Relaxed structures: I4/mmm NbPd3(001) on P63/mmc Al5C3N(0001)

3 cells of NbPd3(001) on 5 of Al5C3N(0001), with [110] along [1-100]; the film is strained by +4.4% and +0.5% in the plane and −2.5% along its normal. The learned potential PET-MAD placed the film on the substrate, for up to three pairs of terminations. DFT then relaxed up to 6 Å on each side of the interface, with the rest of the substrate held and the rest of the film rigid, and the same atoms of each slab alone.

The interface (50 Al, 30 C, 10 N, 9 Nb and 27 Pd atoms), relaxed in r2SCAN+rVV10:
126
Lattice="0 5.7543 0 -8.3056 -2.8772 0 0 0 44.8" pbc="T T F"
N -6.642 -0.003 7.119
N -3.32 -0.003 7.119
N -8.303 2.874 7.119
N -4.981 2.874 7.119
N -1.659 2.874 7.119
Al -6.643 -1.921 7.258
Al -8.304 0.956 7.258
Al -4.982 0.956 7.258
Al -1.66 0.956 7.258
Al -3.321 3.833 7.258
Al -6.643 -0.004 9.149
Al -3.321 -0.004 9.149
Al -8.304 2.873 9.149
Al -4.982 2.873 9.149
Al -1.66 2.873 9.149
C -6.642 -1.922 9.469
C -8.303 0.955 9.469
C -4.981 0.955 9.469
C -1.659 0.955 9.469
C -3.32 3.833 9.469
Al -6.644 -1.918 11.381
Al -4.983 0.959 11.381
Al -1.661 0.959 11.381
Al -3.322 3.836 11.381
Al 0 3.836 11.381
C -6.644 0 12.371
C -3.322 0 12.371
C 0 0 12.371
C -4.983 2.877 12.371
C -1.661 2.877 12.371
Al -4.983 -0.959 13.362
Al -6.644 1.918 13.362
Al -3.322 1.918 13.362
Al 0 1.918 13.362
Al -1.661 4.795 13.362
C -4.983 -0.959 15.278
C -6.644 1.918 15.278
C -3.322 1.918 15.278
C 0 1.918 15.278
C -1.661 4.795 15.278
Al -6.644 0 15.57
Al -3.322 0 15.57
Al 0 0 15.57
Al -4.983 2.877 15.57
Al -1.661 2.877 15.57
Al -4.983 -0.959 17.56
N -6.644 0 17.56
N -3.322 0 17.56
N 0 0 17.56
Al -6.644 1.918 17.56
Al -3.322 1.918 17.56
Al 0 1.918 17.56
N -4.983 2.877 17.56
N -1.661 2.877 17.56
Al -1.661 4.795 17.56
Al -6.644 0 19.55
Al -3.322 0 19.55
Al 0 0 19.55
Al -4.983 2.877 19.55
Al -1.661 2.877 19.55
C -4.983 -0.959 19.842
C -6.644 1.918 19.842
C -3.322 1.918 19.842
C 0 1.918 19.842
C -1.661 4.795 19.842
Al -6.635 1.894 21.748
Al -0.01 1.894 21.747
Al -4.961 -0.948 21.764
Al -3.322 1.948 21.777
Al -1.683 4.806 21.764
C -6.644 -0.005 22.724
C -0.001 5.749 22.724
C -3.322 0.006 22.82
C -4.962 2.877 22.762
C -1.682 2.877 22.762
Al -6.617 -1.934 23.669
Al -0.026 3.82 23.67
Al -4.997 0.97 23.794
Al -1.647 0.969 23.792
Al -3.323 3.873 23.848
C -6.602 -1.949 25.547
C -0.037 3.806 25.548
C -5.079 0.959 25.737
C -1.562 0.959 25.734
Al -6.732 -0.071 25.845
Al -8.214 2.808 25.84
C -3.32 3.894 25.836
Al -4.979 2.878 26.036
Al -1.661 2.879 26.027
Al -3.321 0.13 26.176
Pd -6.469 -1.843 27.781
Pd -0.187 3.924 27.781
Nb -5.767 1.094 28.121
Nb -0.876 1.098 28.115
Nb -3.311 3.81 28.146
Pd -3.32 0.986 28.47
Pd -7.486 -0.41 29.963
Pd -7.456 2.469 29.964
Pd -4.763 -0.538 30.071
Pd -1.869 -0.538 30.071
Pd -4.739 2.533 30.128
Pd -1.898 2.531 30.128
Nb -6.136 -1.852 32.005
Pd -6.097 1.001 31.961
Nb -3.319 0.994 31.962
Pd -0.54 1 31.962
Pd -3.318 3.905 32.032
Nb -0.499 3.901 32.005
Pd -7.471 -0.426 33.915
Pd -4.703 -0.425 33.915
Pd -1.934 -0.426 33.915
Pd -7.471 2.452 33.915
Pd -4.703 2.452 33.915
Pd -1.934 2.453 33.915
Pd -6.089 -1.864 35.878
Nb -6.083 1.02 35.905
Pd -3.32 1.013 35.878
Nb -0.546 1.02 35.905
Nb -3.314 3.897 35.905
Pd -0.552 3.89 35.878
Pd -7.469 -0.423 37.691
Pd -4.701 -0.424 37.691
Pd -1.932 -0.423 37.691
Pd -7.47 2.453 37.691
Pd -4.7 2.454 37.691
Pd -1.933 2.453 37.691

The strained slab of I4/mmm NbPd3(001) alone (9 Nb and 27 Pd atoms), relaxed in r2SCAN+rVV10:
36
Lattice="0 5.7543 0 -8.3056 -2.8772 0 0 0 23.04" pbc="T T F"
Pd -6.092 -1.893 6.733
Pd -3.323 0.984 6.733
Pd -0.554 3.861 6.733
Nb -6.086 0.982 6.793
Nb -0.549 0.982 6.793
Nb -3.318 3.859 6.793
Pd -4.705 -0.456 8.648
Pd -7.473 2.421 8.648
Pd -1.936 2.421 8.648
Pd -7.473 -0.456 8.659
Pd -1.936 -0.456 8.659
Pd -4.705 2.422 8.659
Nb -6.089 -1.895 10.638
Pd -6.089 0.982 10.605
Nb -3.32 0.983 10.638
Pd -0.552 0.982 10.605
Pd -3.32 3.859 10.605
Nb -0.552 3.86 10.638
Pd -7.473 -0.457 12.535
Pd -4.705 -0.456 12.535
Pd -1.936 -0.457 12.535
Pd -7.473 2.421 12.535
Pd -4.705 2.42 12.535
Pd -1.936 2.421 12.535
Pd -6.091 -1.896 14.498
Nb -6.085 0.989 14.525
Pd -3.322 0.982 14.498
Nb -0.548 0.989 14.525
Nb -3.316 3.866 14.525
Pd -0.554 3.859 14.498
Pd -7.471 -0.455 16.311
Pd -4.703 -0.456 16.311
Pd -1.934 -0.455 16.311
Pd -7.472 2.421 16.311
Pd -4.702 2.423 16.311
Pd -1.935 2.421 16.311

The interface (50 Al, 30 C, 10 N, 9 Nb and 27 Pd atoms), relaxed in r2SCAN+rVV10:
126
Lattice="0 5.7543 0 -8.3056 -2.8772 0 0 0 44.8" pbc="T T F"
N -6.642 -0.003 7.112
N -3.32 -0.003 7.112
N -8.303 2.874 7.112
N -4.981 2.874 7.112
N -1.659 2.874 7.112
Al -6.643 -1.921 7.251
Al -8.304 0.956 7.251
Al -4.982 0.956 7.251
Al -1.66 0.956 7.251
Al -3.321 3.833 7.251
Al -6.643 -0.004 9.142
Al -3.321 -0.004 9.142
Al -8.304 2.873 9.142
Al -4.982 2.873 9.142
Al -1.66 2.873 9.142
C -6.642 -1.922 9.462
C -8.303 0.955 9.462
C -4.981 0.955 9.462
C -1.659 0.955 9.462
C -3.32 3.833 9.462
Al -6.644 -1.918 11.374
Al -4.983 0.959 11.374
Al -1.661 0.959 11.374
Al -3.322 3.836 11.374
Al 0 3.836 11.374
C -6.644 0 12.364
C -3.322 0 12.364
C 0 0 12.364
C -4.983 2.877 12.364
C -1.661 2.877 12.364
Al -4.983 -0.959 13.355
Al -6.644 1.918 13.355
Al -3.322 1.918 13.355
Al 0 1.918 13.355
Al -1.661 4.795 13.355
C -4.983 -0.959 15.271
C -6.644 1.918 15.271
C -3.322 1.918 15.271
C 0 1.918 15.271
C -1.661 4.795 15.271
Al -6.644 0 15.563
Al -3.322 0 15.563
Al 0 0 15.563
Al -4.983 2.877 15.563
Al -1.661 2.877 15.563
Al -4.983 -0.959 17.553
N -6.644 0 17.553
N -3.322 0 17.553
N 0 0 17.553
Al -6.644 1.918 17.553
Al -3.322 1.918 17.553
Al 0 1.918 17.553
N -4.983 2.877 17.553
N -1.661 2.877 17.553
Al -1.661 4.795 17.553
Al -6.644 0 19.543
Al -3.322 0 19.543
Al 0 0 19.543
Al -4.983 2.877 19.543
Al -1.661 2.877 19.543
C -4.983 -0.959 19.835
C -6.644 1.918 19.835
C -3.322 1.918 19.835
C 0 1.918 19.835
C -1.661 4.795 19.835
Al -4.981 -0.959 21.752
Al -6.639 1.916 21.751
Al -3.323 1.929 21.753
Al -0.005 1.915 21.75
Al -1.664 4.795 21.752
C -6.638 0.002 22.738
C -3.323 -0.001 22.743
C -0.006 0.003 22.739
C -4.982 2.882 22.759
C -1.663 2.881 22.758
Al -6.664 -1.912 23.732
Al -8.286 0.964 23.73
Al -4.965 0.952 23.743
Al -1.683 0.952 23.743
Al -3.321 3.846 23.769
C -8.278 0.947 25.647
C -6.672 -1.929 25.651
C -4.969 0.93 25.654
C -1.68 0.928 25.654
C -3.321 3.798 25.709
Al -0.028 5.726 25.949
Al -6.619 -0.027 25.956
Al -3.326 -0.044 26.049
Al -5.021 2.848 25.961
Al -1.621 2.846 25.96
Pd -7.397 -1.68 28.013
Pd -4.771 1.137 27.975
Pd -1.919 1.141 27.977
Pd -7.61 1.194 28.006
Pd -2.023 4.082 28.139
Pd -4.684 4.082 28.157
Nb -6.136 -0.205 29.943
Pd -3.346 -0.141 29.948
Pd -6.128 2.559 29.897
Nb -3.346 2.569 29.912
Pd -0.569 2.568 29.899
Nb -0.565 5.533 29.933
Pd -7.487 -1.689 31.894
Pd -7.516 1.189 31.896
Pd -4.742 1.199 31.918
Pd -1.952 1.197 31.917
Pd -4.729 4.069 31.87
Pd -1.968 4.07 31.872
Pd -6.115 -0.248 33.835
Nb -3.351 -0.245 33.793
Nb -6.119 2.632 33.793
Pd -3.346 2.629 33.835
Nb -0.582 2.632 33.793
Pd -0.578 5.507 33.835
Pd -7.5 -1.686 35.789
Pd -7.498 1.192 35.79
Pd -4.732 1.191 35.789
Pd -1.961 1.192 35.79
Pd -4.729 4.07 35.79
Pd -1.963 4.069 35.789
Nb -6.111 -0.244 37.631
Nb -3.343 2.633 37.631
Nb -0.574 5.511 37.631
Pd -3.349 -0.244 37.694
Pd -6.118 2.633 37.694
Pd -0.581 2.633 37.694

The strained slab of I4/mmm NbPd3(001) alone (9 Nb and 27 Pd atoms), relaxed in r2SCAN+rVV10:
36
Lattice="0 5.7543 0 -8.3056 -2.8772 0 0 0 23.04" pbc="T T F"
Pd -7.502 -1.677 6.741
Pd -7.503 1.2 6.742
Pd -4.733 1.2 6.739
Pd -1.964 1.201 6.743
Pd -4.734 4.077 6.744
Pd -1.965 4.078 6.74
Nb -6.118 -0.236 8.548
Pd -3.349 -0.237 8.536
Pd -6.118 2.636 8.536
Nb -3.349 2.639 8.548
Pd -0.581 2.639 8.536
Nb -0.581 5.516 8.548
Pd -7.502 -1.677 10.514
Pd -7.502 1.2 10.515
Pd -4.734 1.2 10.515
Pd -1.965 1.2 10.514
Pd -4.734 4.077 10.514
Pd -1.966 4.078 10.515
Nb -3.352 -0.238 12.409
Nb -6.12 2.64 12.409
Nb -0.583 2.64 12.409
Pd -6.116 -0.241 12.45
Pd -3.347 2.637 12.45
Pd -0.579 5.514 12.45
Pd -7.501 -1.679 14.405
Pd -7.499 1.199 14.406
Pd -4.733 1.198 14.405
Pd -1.962 1.2 14.406
Pd -4.73 4.077 14.406
Pd -1.964 4.076 14.405
Nb -6.112 -0.237 16.247
Nb -3.344 2.64 16.247
Nb -0.575 5.518 16.247
Pd -3.35 -0.237 16.31
Pd -6.119 2.641 16.31
Pd -0.582 2.641 16.31

The interface (50 Al, 30 C, 10 N, 9 Nb and 27 Pd atoms), relaxed in r2SCAN+rVV10:
126
Lattice="0 5.7543 0 -8.3056 -2.8772 0 0 0 44.8" pbc="T T F"
Al -6.645 -0.001 7.09
Al -3.323 -0.001 7.09
Al -4.984 2.876 7.09
Al -1.662 2.876 7.09
Al -0.001 5.753 7.09
C -4.984 -0.96 7.333
C -6.645 1.917 7.333
C -3.323 1.917 7.333
C -0.001 1.917 7.333
C -1.662 4.794 7.333
Al -8.302 -0.961 9.275
Al -4.98 -0.961 9.275
Al -6.641 1.916 9.275
Al -3.319 1.916 9.275
Al -1.658 4.793 9.275
C -6.644 -0.002 10.282
C -3.321 -0.002 10.282
C -4.983 2.875 10.282
C -1.66 2.875 10.282
C 0.001 5.753 10.282
Al -6.644 -1.919 11.267
Al -4.983 0.958 11.267
Al -1.661 0.958 11.267
Al -3.322 3.835 11.267
Al 0 3.835 11.267
C -6.644 -1.918 13.18
C -4.983 0.959 13.18
C -1.661 0.959 13.18
C -3.322 3.836 13.18
C 0 3.836 13.18
Al -6.644 0 13.472
Al -3.322 0 13.472
Al 0 0 13.472
Al -4.983 2.877 13.472
Al -1.661 2.877 13.472
Al -6.644 -1.918 15.463
N -6.644 0 15.463
N -3.322 0 15.463
N 0 0 15.463
Al -4.983 0.959 15.463
Al -1.661 0.959 15.463
N -4.983 2.877 15.463
N -1.661 2.877 15.463
Al -3.322 3.836 15.463
Al 0 3.836 15.463
Al -6.644 0 17.453
Al -3.322 0 17.453
Al 0 0 17.453
Al -4.983 2.877 17.453
Al -1.661 2.877 17.453
C -6.644 -1.918 17.745
C -4.983 0.959 17.745
C -1.661 0.959 17.745
C -3.322 3.836 17.745
C 0 3.836 17.745
Al -6.644 -1.918 19.661
Al -4.983 0.959 19.661
Al -1.661 0.959 19.661
Al -3.322 3.836 19.661
Al 0 3.836 19.661
C -6.644 0 20.652
C -3.322 0 20.652
C 0 0 20.652
C -4.983 2.877 20.652
C -1.661 2.877 20.652
Al -4.998 -0.952 21.622
Al -3.309 1.925 21.621
Al -6.678 1.911 21.661
Al 0 1.915 21.664
Al -1.628 4.787 21.659
C -4.991 -0.96 23.529
C -3.316 1.916 23.527
C -6.678 1.918 23.587
C 0.001 1.93 23.585
C -1.629 4.793 23.585
Al -3.3 -0.017 23.783
Al -5.005 2.862 23.783
Al -6.661 0.001 23.91
Al -1.644 2.877 23.909
Al -0.002 0.042 23.961
Al -4.929 -1.01 25.662
Al -3.376 1.865 25.653
N -3.356 -0.001 25.772
N -4.944 2.877 25.773
N -6.512 0.006 25.932
Al -6.596 1.932 25.89
N -1.796 2.879 25.932
Al -1.709 4.805 25.898
N -0.002 0.017 26.014
Al -0.001 2.035 26.184
Pd -2.928 0.058 27.989
Pd -5.422 2.945 27.998
Nb -5.831 0.101 28.245
Nb -8.304 2.805 28.237
Nb -2.484 2.962 28.247
Pd -0.006 2.802 28.514
Pd -4.139 -1.41 30.047
Pd -4.178 1.467 30.048
Pd -6.867 -1.552 30.171
Pd -1.45 1.32 30.165
Pd -6.903 1.502 30.207
Pd -1.415 4.376 30.204
Pd -5.531 -0.011 32.055
Nb -2.82 0.008 32.111
Pd -0.007 0.006 32.121
Nb -5.496 2.885 32.111
Pd -2.784 2.866 32.053
Nb -0.006 2.863 32.066
Pd -6.928 -1.44 34.01
Pd -4.159 -1.439 34.01
Pd -6.927 1.438 34.01
Pd -4.159 1.438 34.01
Pd -1.39 1.438 34.01
Pd -1.39 4.315 34.01
Nb -5.539 0.006 36
Pd -2.776 -0.001 35.973
Nb -0.002 0.006 36
Pd -5.545 2.876 35.973
Nb -2.771 2.883 36
Pd -0.008 2.876 35.973
Pd -6.925 -1.437 37.786
Pd -4.157 -1.438 37.786
Pd -6.926 1.439 37.786
Pd -4.156 1.44 37.786
Pd -1.389 1.439 37.786
Pd -1.388 4.317 37.786
